Relaxed point defects in HfTi2C2 (R-3m)

Each is one defect in a periodic cell, named by the atoms that it adds and removes. Nearby atoms may have rearranged, and its site needn't be the most stable one. Unless it was free, the lattice is the bulk crystal's, which may come from another functional.

One interstitial Ga atom (C26GaHf13Ti26, net moment 1.9 μB), relaxed in r2SCAN with the lattice free:
66
Lattice="-4.7737 -4.5935 7.6392 -6.3649 1.8374 -7.6392 1.5912 -6.4308 -7.6392" pbc="T T T"
Ga -6.362 -5.513 -11.464
Ti -4.632 -4.517 -10.064
C -6.362 -5.513 -9.109
C -4.77 -2.722 -9.057
C -3.147 -5.529 -9.046
Hf -7.95 -6.427 -7.66
Hf -4.776 -6.431 -7.66
Hf -6.359 -3.68 -7.66
Hf -4.752 -0.921 -7.662
Hf -1.583 -6.431 -7.629
Hf -3.169 -3.66 -7.628
Hf -6.365 1.832 -7.629
C 0.003 -7.35 -6.181
C -9.514 -7.33 -6.243
C -6.359 -7.345 -6.231
C -3.212 -7.334 -6.243
C -7.951 -4.599 -6.231
C -4.776 -4.594 -6.231
C -1.618 -4.577 -6.232
C -6.36 -1.874 -6.243
C -3.179 -1.836 -6.214
C -4.741 0.935 -6.232
Ti -7.933 -8.253 -5.174
Ti -4.775 -8.266 -5.169
Ti -9.54 -5.51 -5.169
Ti -6.362 -5.513 -5.184
Ti -3.204 -5.503 -5.174
Ti 0.006 -5.354 -5.226
Ti -7.95 -2.782 -5.174
Ti -4.771 -2.762 -5.169
Ti -1.584 -2.745 -5.155
Ti -6.226 -0.083 -5.226
Ti -3.171 -0.01 -5.155
Ti -6.358 -9.191 -2.481
Ti -3.2 -9.203 -2.476
Ti -7.941 -6.429 -2.495
Ti -4.779 -6.422 -2.495
Ti -9.549 -3.677 -2.481
Ti -6.366 -3.687 -2.495
Ti -3.179 -3.67 -2.481
Ti -0.001 -3.65 -2.476
Ti -4.747 -0.929 -2.476
Ti -1.588 -0.919 -2.466
Ti -1.725 -6.349 -2.424
Ti -7.956 -1.078 -2.424
C -4.774 -10.111 -1.419
C -3.209 -7.367 -1.418
C -6.363 -7.348 -1.436
C -7.951 -4.594 -1.436
C -4.772 -4.596 -1.436
C -1.591 -4.558 -1.407
C -9.575 -1.858 -1.407
C -6.333 -1.855 -1.418
C -3.174 -1.838 -1.419
C 0 -1.833 -1.419
Hf -4.779 -8.252 -0.022
Hf -6.362 -5.513 -0.005
Hf -3.198 -5.511 0.011
Hf -7.945 -2.774 0.012
Hf -4.782 -2.772 -0.022
Hf -1.591 -2.752 0.01
C -4.773 -6.431 1.425
C -6.361 -3.677 1.425
C -3.18 -3.71 1.407
Ti -3.319 -1.915 2.414
Ti -4.783 -4.596 2.484
